Relaxed point defects in CaSGeCl (P-3m1)

Each is one defect in a periodic cell, named by the atoms that it adds and removes. Nearby atoms may have rearranged, and its site needn't be the most stable one. Unless it was free, the lattice is the bulk crystal's, which may come from another functional.

Cl in place of one Ca atom (Ca13Cl15Ge14S14, charge -1), loosely relaxed in r2SCAN+rVV10:
56
Lattice="-8.2409 -7.1368 0 -10.3011 3.5684 0 0 0 -13.7961" pbc="T T T"
Cl -10.249 0.803 -12.61
Cl -10.467 -5.866 -12.462
Cl -16.326 -2.239 -12.471
Cl -12.304 -2.367 -12.372
Cl -8.192 -2.403 -12.36
Cl -4.117 -2.345 -12.353
Cl -6.257 1.243 -12.404
Ca -14.434 -3.456 -11.115
Ca -12.266 0.055 -11.061
Ca -4.15 0.101 -11.117
Ca -10.25 -3.657 -11.003
Ca -6.182 -3.624 -10.963
Ca -8.283 -0.008 -11.033
Cl -10.354 2.471 -9.658
S -8.227 -4.803 -9.504
S -12.428 -4.717 -9.521
S -14.353 -1.152 -9.505
S -10.288 -1.235 -9.517
S -6.134 -1.163 -9.518
S -2.38 -1.236 -9.408
S -7.986 2.33 -9.434
Ge -12.365 -4.711 -7.301
Ge -8.242 -4.702 -7.329
Ge -14.418 -1.152 -7.286
Ge -10.306 -1.154 -7.299
Ge -6.202 -1.148 -7.297
Ge -2.14 -1.147 -7.188
Ge -8.186 2.426 -7.212
Ge -10.286 -5.868 -6.562
Ge -12.358 -2.314 -6.557
Ge -10.302 1.258 -6.592
Ge -16.486 -2.295 -6.547
Ge -8.245 -2.321 -6.548
Ge -4.168 -2.336 -6.488
Ge -6.142 1.233 -6.507
S -10.32 -5.939 -4.324
S -12.366 -2.355 -4.326
S -4.162 -2.359 -4.259
S -16.488 -2.326 -4.308
S -8.224 -2.349 -4.311
S -10.299 1.231 -4.343
S -6.161 1.204 -4.277
Ca -10.303 -3.57 -2.877
Ca -12.346 0.028 -2.866
Ca -8.245 -7.106 -2.836
Ca -14.432 -3.526 -2.849
Ca -6.198 -3.55 -2.78
Ca -8.255 0.031 -2.843
Ca -4.116 0.025 -2.796
Cl -10.303 -1.219 -1.552
Cl -12.382 -4.707 -1.487
Cl -8.269 -4.738 -1.467
Cl -2.049 -1.18 -1.474
Cl -14.38 -1.149 -1.485
Cl -8.24 2.414 -1.489
Cl -6.199 -1.148 -1.441

Cl in place of one Ca atom (Ca13Cl15Ge14S14, charge -3), relaxed in r2SCAN+rVV10:
56
Lattice="-8.2409 -7.1368 0 -10.3011 3.5684 0 0 0 -13.7961" pbc="T T T"
Cl -15.334 -2.356 -12.668
Cl -11.304 -5.983 -12.583
Cl -10.383 0.922 -12.389
Cl -4.213 -2.521 -12.279
Cl -8.177 -2.286 -12.271
Cl -8.156 -5.683 -12.239
Cl -12.014 -2.521 -12.198
Cl -6.378 1.007 -12.213
Ca -6.316 -4.07 -11.168
Ca -10.019 -4.094 -11.143
Ca -12.363 -0.096 -10.957
Ca -14.169 -3.78 -10.884
Ca -4.274 -0.258 -10.801
Ca -8.437 -0.001 -10.82
S -14.437 -1.313 -9.457
S -1.993 -1.248 -9.504
S -8.178 2.414 -9.467
S -12.18 -4.978 -9.385
S -10.378 -1.439 -9.426
S -6.377 -1.437 -9.428
S -8.175 -5.02 -9.292
Ge -2.093 -1.162 -7.325
Ge -8.255 2.424 -7.293
Ge -12.363 -4.764 -7.189
Ge -8.265 -4.714 -7.161
Ge -14.464 -1.184 -7.246
Ge -10.327 -1.167 -7.241
Ge -6.229 -1.184 -7.24
Ge -4.131 -2.32 -6.553
Ge -10.317 1.268 -6.562
Ge -16.516 -2.327 -6.457
Ge -12.379 -2.328 -6.523
Ge -8.267 -2.313 -6.462
Ge -6.211 1.243 -6.497
Ge -10.299 -5.91 -6.447
S -12.403 -2.341 -4.278
S -4.122 -2.274 -4.302
S -10.243 1.295 -4.303
S -10.306 -5.949 -4.198
S -16.498 -2.336 -4.209
S -8.266 -2.284 -4.223
S -6.179 1.237 -4.239
Ca -6.171 -3.481 -2.861
Ca -12.312 0.093 -2.929
Ca -14.467 -3.484 -2.779
Ca -10.333 -3.512 -2.848
Ca -8.25 0.071 -2.774
Ca -8.244 -7.079 -2.718
Ca -4.126 0.059 -2.742
Cl -14.343 -1.011 -1.586
Cl -12.422 -4.632 -1.504
Cl -8.243 -4.62 -1.526
Cl -10.335 -1.144 -1.483
Cl -2.064 -1.188 -1.424
Cl -6.187 -1.143 -1.416
Cl -8.252 2.414 -1.386

Cl in place of one Ca atom (Ca13Cl15Ge14S14, charge -2, atomic moments summing to 0.7 μB), relaxed in r2SCAN+rVV10:
56
Lattice="-8.2409 -7.1368 0 -10.3011 3.5684 0 0 0 -13.7961" pbc="T T T"
Cl -15.343 -2.356 -12.675
Cl -11.318 -5.972 -12.58
Cl -10.396 0.949 -12.385
Cl -4.223 -2.52 -12.286
Cl -8.184 -2.284 -12.277
Cl -8.168 -5.699 -12.229
Cl -12.015 -2.511 -12.209
Cl -6.387 1.006 -12.211
Ca -10.022 -4.084 -11.178
Ca -6.325 -4.068 -11.21
Ca -12.375 -0.096 -10.993
Ca -14.156 -3.779 -10.919
Ca -4.295 -0.26 -10.825
Ca -8.455 0.005 -10.846
S -14.457 -1.317 -9.454
S -1.994 -1.243 -9.501
S -8.192 2.428 -9.469
S -12.179 -4.984 -9.381
S -6.395 -1.451 -9.427
S -10.389 -1.445 -9.424
S -8.189 -5.058 -9.285
Ge -14.448 -1.168 -7.257
Ge -10.314 -1.16 -7.25
Ge -6.214 -1.172 -7.255
Ge -2.067 -1.15 -7.333
Ge -8.233 2.441 -7.303
Ge -12.34 -4.747 -7.197
Ge -8.245 -4.698 -7.17
Ge -10.302 1.258 -6.551
Ge -12.376 -2.332 -6.508
Ge -8.262 -2.313 -6.451
Ge -4.128 -2.324 -6.542
Ge -6.195 1.235 -6.488
Ge -10.293 -5.923 -6.429
Ge -16.503 -2.336 -6.439
S -12.403 -2.343 -4.278
S -4.116 -2.276 -4.308
S -10.242 1.296 -4.307
S -10.3 -5.951 -4.199
S -16.506 -2.338 -4.209
S -8.265 -2.288 -4.227
S -6.184 1.235 -4.247
Ca -12.306 0.091 -2.909
Ca -14.471 -3.485 -2.758
Ca -10.333 -3.511 -2.827
Ca -6.17 -3.481 -2.843
Ca -8.251 0.065 -2.754
Ca -8.245 -7.087 -2.685
Ca -4.128 0.056 -2.723
Cl -14.343 -1.01 -1.59
Cl -12.422 -4.636 -1.505
Cl -8.241 -4.621 -1.518
Cl -10.333 -1.146 -1.472
Cl -2.072 -1.19 -1.414
Cl -6.187 -1.147 -1.409
Cl -8.248 2.407 -1.377

Cl in place of one Ge atom (Ca14Cl15Ge13S14, charge +3), relaxed in r2SCAN+rVV10:
56
Lattice="-8.2409 -7.1368 0 -10.3011 3.5684 0 0 0 -13.7961" pbc="T T T"
Cl -12.406 -2.373 -12.411
Cl -8.242 -2.438 -12.35
Cl -4.092 -2.342 -12.413
Cl -10.282 1.153 -12.408
Cl -6.176 1.19 -12.396
Cl -10.227 -5.914 -12.331
Cl -16.551 -2.355 -12.34
Ca -14.451 -3.569 -11.056
Ca -12.359 -0.002 -11.07
Ca -8.22 -0.022 -11.053
Ca -4.101 0.03 -11.054
Ca -10.369 -3.52 -11.041
Ca -6.111 -3.526 -11.049
Ca -10.3 3.474 -11.013
S -8.238 -4.755 -9.504
S -12.383 -4.738 -9.521
S -14.403 -1.192 -9.521
S -10.3 -1.167 -9.521
S -6.149 -1.174 -9.519
S -2.083 -1.213 -9.514
S -8.227 2.348 -9.507
Cl -8.205 -4.697 -7.453
Ge -12.43 -4.68 -7.332
Ge -2.04 -1.271 -7.324
Ge -10.415 -1.156 -7.33
Ge -6.09 -1.168 -7.328
Ge -14.37 -1.126 -7.333
Ge -8.231 2.252 -7.315
Ge -12.386 -2.355 -6.486
Ge -4.115 -2.358 -6.463
Ge -10.296 1.198 -6.478
Ge -6.134 1.181 -6.483
Ge -10.641 -6.126 -6.437
Ge -16.121 -2.595 -6.426
Ge -8.252 -1.959 -6.45
S -8.235 -2.435 -4.354
S -10.285 -5.948 -4.326
S -16.522 -2.373 -4.331
S -12.397 -2.372 -4.285
S -4.105 -2.359 -4.27
S -10.296 1.158 -4.279
S -6.17 1.177 -4.277
Ca -6.14 -3.557 -2.752
Ca -10.343 -3.544 -2.772
Ca -14.412 -3.592 -2.732
Ca -12.36 -0.009 -2.742
Ca -8.233 -0.003 -2.748
Ca -4.136 -0.006 -2.709
Ca -10.307 3.506 -2.739
Cl -8.247 -4.761 -1.518
Cl -12.345 -4.758 -1.4
Cl -14.432 -1.211 -1.411
Cl -10.282 -1.199 -1.416
Cl -6.194 -1.204 -1.405
Cl -2.065 -1.189 -1.397
Cl -8.234 2.368 -1.408

Cl in place of one Ge atom (Ca14Cl15Ge13S14, charge -1), loosely relaxed in r2SCAN+rVV10:
56
Lattice="-8.2409 -7.1368 0 -10.3011 3.5684 0 0 0 -13.7961" pbc="T T T"
Cl -8.273 -2.066 -12.496
Cl -12.427 -2.175 -12.38
Cl -4.153 -2.197 -12.379
Cl -6.168 1.369 -12.352
Cl -10.234 -5.816 -12.247
Cl -16.565 -2.259 -12.234
Cl -10.328 1.595 -12.186
Ca -14.426 -3.396 -10.954
Ca -10.268 -3.317 -11.044
Ca -6.289 -3.335 -11.013
Ca -12.39 0.228 -11
Ca -8.286 0.215 -10.976
Ca -4.118 0.166 -10.967
Ca -8.247 -6.694 -10.487
S -12.331 -4.59 -9.507
S -14.476 -1.019 -9.498
S -6.173 -0.965 -9.513
S -10.391 -0.94 -9.541
S -8.3 -4.116 -9.432
S -2.134 -1.035 -9.42
S -8.157 2.528 -9.397
Ge -12.347 -4.812 -7.303
Ge -6.409 -1.545 -7.34
Ge -10.202 -1.393 -7.338
Ge -14.435 -1.293 -7.295
Ge -2.147 -1.455 -7.234
Ge -8.093 1.98 -7.233
Cl -8.113 -6.292 -7.126
Ge -8.381 -3.131 -6.941
Ge -12.339 -2.434 -6.575
Ge -10.296 0.982 -6.552
Ge -4.259 -2.501 -6.54
Ge -6.017 0.806 -6.53
Ge -10.477 -6.24 -6.412
Ge -16.136 -2.842 -6.361
S -8.206 -2.391 -4.413
S -10.277 -5.961 -4.251
S -12.384 -2.398 -4.333
S -4.124 -2.355 -4.308
S -10.305 1.197 -4.319
S -6.119 1.197 -4.316
S -16.423 -2.411 -4.235
Ca -8.224 -0.093 -2.965
Ca -10.202 -3.486 -2.919
Ca -6.24 -3.508 -2.895
Ca -12.374 -0.019 -2.879
Ca -14.361 -3.601 -2.756
Ca -4.118 -0.006 -2.772
Ca -10.258 3.505 -2.77
Cl -8.226 -4.794 -1.461
Cl -14.448 -1.173 -1.469
Cl -10.316 -1.154 -1.476
Cl -8.19 2.276 -1.458
Cl -12.252 -4.735 -1.439
Cl -6.175 -1.177 -1.441
Cl -2.05 -1.235 -1.437

Cl in place of one Ge atom (Ca14Cl15Ge13S14, charge -3), loosely relaxed in r2SCAN+rVV10:
56
Lattice="-8.2409 -7.1368 0 -10.3011 3.5684 0 0 0 -13.7961" pbc="T T T"
Cl -16.264 -2.433 -12.497
Cl -3.852 -2.354 -12.372
Cl -6.055 1.136 -12.345
Cl -10.117 1.153 -12.327
Cl -10.139 -5.902 -12.178
Cl -12.032 -2.496 -12.166
Cl -8.181 -2.477 -12.221
Ca -5.939 -3.597 -11.051
Ca -14.283 -3.556 -10.969
Ca -18.28 -3.573 -10.931
Ca -8.078 -0.056 -10.874
Ca -12.132 -0.044 -10.887
Ca -3.989 -0.026 -10.886
Ca -9.968 -3.778 -10.391
S -7.577 -4.927 -9.455
S -6.014 -1.252 -9.479
S -14.19 -1.179 -9.526
S -1.885 -1.163 -9.47
S -8.051 2.325 -9.462
S -12.422 -4.84 -9.429
S -10.109 -1.211 -9.405
Cl -9.891 -4.566 -7.461
Ge -14.729 -1.195 -7.291
Ge -12.873 -4.663 -7.224
Ge -2.1 -1.313 -7.231
Ge -6.269 -1.083 -7.22
Ge -8.524 2.819 -7.237
Ge -10.179 -1.295 -7.136
Ge -6.938 -5.289 -7.035
Ge -4.222 -2.354 -6.609
Ge -12.511 -2.243 -6.604
Ge -10.259 1.182 -6.595
Ge -6.644 1.319 -6.573
Ge -8.002 -2.728 -6.538
Ge -2.828 0.949 -6.399
S -16.445 -2.354 -4.403
S -10.33 -5.948 -4.308
S -12.355 -2.367 -4.335
S -8.193 -2.413 -4.27
S -4.1 -2.339 -4.333
S -10.253 1.188 -4.325
S -6.152 1.165 -4.343
Ca -18.427 -3.528 -2.989
Ca -14.486 -3.53 -2.98
Ca -6.149 -3.671 -2.913
Ca -10.308 -3.548 -2.883
Ca -12.336 0.023 -2.927
Ca -8.198 -0.028 -2.902
Ca -4.123 -0.005 -2.818
Cl -8.285 -4.785 -1.461
Cl -12.402 -4.724 -1.481
Cl -14.34 -1.175 -1.458
Cl -10.29 -1.175 -1.474
Cl -1.988 -1.163 -1.496
Cl -8.227 2.344 -1.484
Cl -6.159 -1.24 -1.44

Cl in place of one Ge atom (Ca14Cl15Ge13S14, charge -2, atomic moments summing to 0.6 μB), loosely relaxed in r2SCAN+rVV10:
56
Lattice="-8.2409 -7.1368 0 -10.3011 3.5684 0 0 0 -13.7961" pbc="T T T"
Cl -8.3 -2.116 -12.474
Cl -12.499 -2.172 -12.374
Cl -4.2 -2.209 -12.346
Cl -6.207 1.336 -12.334
Cl -10.262 -5.829 -12.237
Cl -16.604 -2.257 -12.198
Cl -10.364 1.561 -12.166
Ca -10.363 -3.332 -11.062
Ca -6.318 -3.347 -10.953
Ca -8.32 0.167 -10.95
Ca -14.468 -3.425 -10.913
Ca -12.446 0.22 -10.937
Ca -4.152 0.154 -10.918
Ca -8.269 -6.733 -10.465
S -10.442 -0.982 -9.556
S -12.39 -4.603 -9.497
S -14.527 -1.051 -9.466
S -6.218 -1.004 -9.465
S -8.409 -4.12 -9.431
S -2.146 -1.028 -9.416
S -8.174 2.462 -9.395
Ge -12.502 -4.874 -7.274
Ge -6.415 -1.694 -7.282
Ge -10.193 -1.347 -7.327
Cl -7.677 -6.148 -7.157
Ge -14.31 -1.234 -7.242
Ge -2.124 -1.068 -7.166
Ge -8.108 1.956 -7.209
Ge -8.529 -3.236 -7.036
Ge -12.301 -2.465 -6.59
Ge -4.146 -2.418 -6.56
Ge -10.383 1.082 -6.579
Ge -10.261 -5.695 -6.539
Ge -6.107 0.706 -6.544
Ge -15.895 -2.894 -6.322
S -8.202 -2.434 -4.452
S -10.262 -5.941 -4.294
S -12.38 -2.416 -4.329
S -4.109 -2.377 -4.31
S -10.3 1.166 -4.326
S -6.136 1.189 -4.334
S -16.365 -2.448 -4.207
Ca -8.218 -0.126 -3.001
Ca -10.189 -3.529 -2.941
Ca -6.226 -3.536 -2.935
Ca -12.363 -0.031 -2.89
Ca -4.084 0.002 -2.867
Ca -10.268 3.518 -2.852
Ca -14.356 -3.62 -2.734
Cl -8.19 -4.806 -1.461
Cl -14.424 -1.173 -1.455
Cl -10.302 -1.183 -1.486
Cl -6.148 -1.188 -1.489
Cl -2.044 -1.221 -1.464
Cl -8.217 2.248 -1.476
Cl -12.247 -4.767 -1.436

Cl in place of one S atom (Ca14Cl15Ge14S13, charge -1), relaxed in r2SCAN+rVV10:
56
Lattice="-8.2409 -7.1368 0 -10.3011 3.5684 0 0 0 -13.7961" pbc="T T T"
Cl -10.556 -6.087 -12.501
Cl -16.331 -2.509 -12.462
Cl -8.251 -2.178 -12.463
Cl -12.551 -2.292 -12.361
Cl -10.363 0.979 -12.36
Cl -4.022 -2.359 -12.337
Cl -6.222 1.169 -12.242
Ca -10.423 -3.536 -11.309
Ca -10.354 3.441 -11.297
Ca -6.151 -3.564 -11.214
Ca -14.446 -3.608 -10.827
Ca -12.401 -0.029 -10.772
Ca -8.274 0.002 -10.822
Ca -4.18 -0.035 -10.841
Cl -8.328 -4.806 -10.413
S -12.262 -4.743 -9.489
S -10.303 -1.341 -9.47
S -6.246 -1.327 -9.46
S -14.568 -1.188 -9.45
S -2.002 -1.129 -9.479
S -8.371 2.457 -9.471
Ge -8.189 -4.753 -7.497
Ge -12.285 -4.782 -7.229
Ge -14.459 -1.193 -7.192
Ge -10.261 -1.236 -7.211
Ge -6.213 -1.232 -7.202
Ge -2.028 -1.123 -7.218
Ge -8.23 2.444 -7.211
Ge -6.145 1.207 -6.56
Ge -10.148 -5.842 -6.473
Ge -12.352 -2.361 -6.532
Ge -4.082 -2.336 -6.534
Ge -10.265 1.207 -6.544
Ge -8.22 -2.481 -6.428
Ge -16.552 -2.282 -6.409
S -12.335 -2.389 -4.285
S -4.11 -2.36 -4.285
S -10.262 1.209 -4.295
S -6.155 1.213 -4.305
S -10.279 -5.947 -4.219
S -16.423 -2.375 -4.162
S -8.202 -2.34 -4.179
Ca -12.329 0.01 -2.871
Ca -18.511 -3.552 -2.801
Ca -14.38 -3.561 -2.785
Ca -10.262 -3.563 -2.81
Ca -6.153 -3.553 -2.771
Ca -8.211 0.028 -2.804
Ca -4.091 0.017 -2.823
Cl -12.336 -4.738 -1.406
Cl -10.306 -1.174 -1.435
Cl -2.023 -1.211 -1.437
Cl -14.355 -1.15 -1.421
Cl -6.124 -1.147 -1.404
Cl -8.216 2.368 -1.391
Cl -8.222 -4.75 -1.346

Cl in place of one S atom (Ca32Cl33Ge32S31, charge +1), relaxed in r2SCAN+rVV10:
128
Lattice="0 0 13.7961 16.4818 0 0 8.2409 14.2737 0" pbc="T T T"
Cl 6.175 1.193 1.441
Cl 10.304 1.195 1.441
Cl 4.159 4.778 1.41
Cl 8.24 4.753 1.438
Cl 12.323 4.778 1.409
Cl 6.179 8.327 1.438
Cl 10.304 8.325 1.437
Cl 14.421 8.318 1.441
Cl 18.548 8.319 1.441
Cl 8.241 11.851 1.411
Cl 12.355 11.892 1.441
Cl 16.483 11.893 1.429
Cl 20.611 11.895 1.441
Cl 2.028 1.205 1.473
Cl 14.455 1.206 1.473
Cl 16.484 4.717 1.472
Ca 2.137 3.608 2.752
Ca 6.196 3.566 2.829
Ca 10.285 3.568 2.829
Ca 14.347 3.61 2.751
Ca 4.13 7.148 2.828
Ca 8.241 7.135 2.814
Ca 12.355 7.149 2.828
Ca 16.485 7.152 2.821
Ca 6.174 10.691 2.829
Ca 10.308 10.689 2.828
Ca 14.429 10.705 2.812
Ca 18.539 10.708 2.812
Ca 8.241 14.186 2.755
Ca 12.377 14.261 2.822
Ca 16.481 14.266 2.812
Ca 20.586 14.264 2.821
S 4.092 2.378 4.289
S 8.241 2.366 4.301
S 12.391 2.381 4.289
Cl 16.482 2.376 4.33
S 6.181 5.945 4.304
S 10.303 5.947 4.304
S 14.437 5.919 4.29
S 18.532 5.918 4.288
S 8.241 9.515 4.305
S 12.372 9.52 4.302
S 16.484 9.515 4.296
S 20.594 9.52 4.301
S 10.284 13.106 4.289
S 14.424 13.081 4.298
S 18.541 13.083 4.297
S 22.678 13.109 4.29
Ge 4.147 2.394 6.523
Ge 8.243 2.381 6.532
Ge 12.343 2.392 6.523
Ge 6.193 5.956 6.534
Ge 10.299 5.955 6.534
Ge 14.406 5.958 6.524
Ge 18.57 5.961 6.523
Ge 8.244 9.514 6.535
Ge 12.365 9.518 6.533
Ge 16.486 9.519 6.526
Ge 20.605 9.518 6.532
Ge 10.305 13.066 6.524
Ge 14.427 13.084 6.527
Ge 18.542 13.084 6.527
Ge 22.664 13.066 6.524
Ge 16.487 2.378 6.742
Ge 2.122 1.155 7.266
Ge 6.191 1.177 7.259
Ge 10.292 1.178 7.257
Ge 14.366 1.155 7.265
Ge 4.134 4.759 7.26
Ge 8.243 4.75 7.258
Ge 12.354 4.757 7.259
Ge 16.487 4.815 7.263
Ge 6.18 8.324 7.258
Ge 10.304 8.324 7.257
Ge 14.424 8.329 7.255
Ge 18.543 8.33 7.258
Ge 8.242 11.884 7.26
Ge 12.371 11.885 7.257
Ge 16.483 11.887 7.253
Ge 20.594 11.885 7.257
S 2.057 1.19 9.492
S 6.178 1.191 9.487
S 10.309 1.192 9.486
S 14.429 1.191 9.491
S 16.485 4.748 9.489
S 4.126 4.756 9.487
S 8.243 4.755 9.486
S 12.362 4.757 9.485
S 6.182 8.325 9.486
S 10.303 8.324 9.484
S 14.423 8.316 9.484
S 18.546 8.317 9.487
S 8.241 11.891 9.487
S 12.357 11.895 9.486
S 16.484 11.892 9.481
S 20.61 11.895 9.486
Ca 2.075 3.573 10.967
Ca 6.188 3.568 10.972
Ca 10.299 3.569 10.971
Ca 14.413 3.574 10.967
Ca 4.127 7.137 10.971
Ca 8.243 7.135 10.965
Ca 12.36 7.138 10.971
Ca 16.485 7.142 10.967
Ca 6.181 10.698 10.972
Ca 10.304 10.698 10.971
Ca 14.424 10.703 10.962
Ca 18.544 10.704 10.963
Ca 8.243 14.258 10.968
Ca 12.37 14.267 10.969
Ca 16.485 14.271 10.963
Ca 20.598 14.268 10.969
Cl 16.485 2.377 12.334
Cl 10.301 5.947 12.35
Cl 16.485 9.513 12.348
Cl 14.425 13.082 12.348
Cl 18.544 13.082 12.349
Cl 4.118 2.373 12.351
Cl 8.243 2.373 12.351
Cl 12.369 2.374 12.351
Cl 6.184 5.946 12.351
Cl 14.43 5.943 12.351
Cl 18.539 5.943 12.351
Cl 8.242 9.512 12.35
Cl 12.367 9.516 12.351
Cl 20.6 9.515 12.351
Cl 10.304 13.087 12.352
Cl 22.664 13.088 12.352

One Ge vacancy (Ca32Cl32Ge31S32, charge +2), relaxed in r2SCAN+rVV10:
127
Lattice="0 0 13.7961 16.4818 0 0 8.2409 14.2737 0" pbc="T T T"
Cl 6.155 1.205 1.446
Cl 10.316 1.203 1.441
Cl 4.248 4.837 1.364
Cl 8.231 4.756 1.442
Cl 12.224 4.83 1.363
Cl 6.181 8.335 1.443
Cl 10.305 8.322 1.443
Cl 14.418 8.294 1.446
Cl 18.545 8.307 1.44
Cl 8.245 11.748 1.368
Cl 12.343 11.898 1.441
Cl 16.481 11.894 1.417
Cl 20.63 11.908 1.446
Cl 1.977 1.233 1.508
Cl 14.506 1.234 1.508
Cl 16.48 4.662 1.507
Ca 2.244 3.674 2.635
Ca 14.232 3.672 2.631
Ca 8.243 14.062 2.648
Ca 12.352 0 2.823
Ca 6.207 3.568 2.848
Ca 10.257 3.567 2.839
Ca 8.239 7.137 2.817
Ca 16.486 7.144 2.823
Ca 12.345 7.16 2.848
Ca 20.62 7.174 2.838
Ca 6.167 10.682 2.849
Ca 10.323 10.67 2.84
Ca 14.429 10.701 2.795
Ca 18.54 10.714 2.794
Ca 12.367 14.262 2.823
Ca 16.476 14.267 2.794
S 4.056 2.391 4.278
S 8.232 2.354 4.309
S 12.412 2.403 4.275
S 6.176 5.949 4.311
S 10.299 5.944 4.311
S 14.441 5.881 4.278
S 18.535 5.886 4.276
S 8.243 9.519 4.312
S 12.387 9.522 4.312
S 16.487 9.509 4.285
S 20.583 9.534 4.31
S 10.256 13.117 4.281
S 14.417 13.081 4.286
S 18.543 13.091 4.286
S 22.706 13.133 4.284
Ge 4.106 2.431 6.51
Ge 8.24 2.386 6.537
Ge 12.379 2.418 6.507
S 16.479 2.364 6.487
Ge 14.386 5.904 6.51
Ge 18.575 5.916 6.508
Ge 6.204 5.969 6.538
Ge 10.281 5.962 6.538
Ge 8.248 9.504 6.54
Ge 12.363 9.513 6.541
Ge 16.482 9.517 6.514
Ge 20.61 9.522 6.539
Ge 10.264 13.084 6.513
Ge 14.424 13.084 6.515
Ge 18.542 13.083 6.515
Ge 22.717 13.086 6.517
Ge 2.035 1.206 7.262
Ge 6.161 1.175 7.255
Ge 10.314 1.173 7.254
Ge 14.458 1.207 7.258
Ge 16.48 4.726 7.262
Ge 4.153 4.778 7.273
Ge 8.239 4.752 7.278
Ge 12.325 4.764 7.273
Ge 6.183 8.33 7.278
Ge 10.304 8.323 7.279
Ge 14.439 8.302 7.253
Ge 18.526 8.314 7.253
Ge 8.249 11.863 7.277
Ge 12.363 11.905 7.256
Ge 16.481 11.888 7.251
Ge 20.608 11.913 7.254
S 2.03 1.204 9.463
S 6.161 1.196 9.479
S 10.316 1.196 9.479
S 14.451 1.207 9.462
S 16.483 4.719 9.462
S 4.116 4.754 9.495
S 8.236 4.75 9.501
S 12.362 4.751 9.495
S 6.178 8.33 9.501
S 10.308 8.324 9.502
S 14.425 8.299 9.478
S 18.542 8.304 9.478
S 8.245 11.896 9.498
S 12.348 11.901 9.482
S 16.483 11.891 9.476
S 20.621 11.904 9.48
Ca 2.068 3.57 10.97
Ca 6.18 3.566 10.986
Ca 10.293 3.564 10.983
Ca 14.413 3.568 10.969
Ca 4.123 7.141 10.982
Ca 8.241 7.135 10.975
Ca 12.363 7.133 10.985
Ca 16.484 7.14 10.966
Ca 6.182 10.704 10.987
Ca 10.309 10.698 10.986
Ca 14.425 10.699 10.952
Ca 18.547 10.704 10.952
Ca 8.241 14.265 10.971
Ca 12.366 14.266 10.966
Ca 16.48 14.272 10.953
Ca 20.597 14.27 10.963
Cl 16.482 2.379 12.344
Cl 6.179 5.948 12.35
Cl 10.3 5.943 12.349
Cl 16.486 9.51 12.335
Cl 14.42 13.08 12.335
Cl 18.544 13.085 12.335
Cl 4.096 2.367 12.357
Cl 8.237 2.363 12.352
Cl 12.379 2.368 12.356
Cl 14.443 5.927 12.356
Cl 18.527 5.932 12.355
Cl 8.245 9.513 12.352
Cl 12.379 9.516 12.351
Cl 20.593 9.522 12.351
Cl 10.299 13.103 12.358
Cl 22.666 13.108 12.357
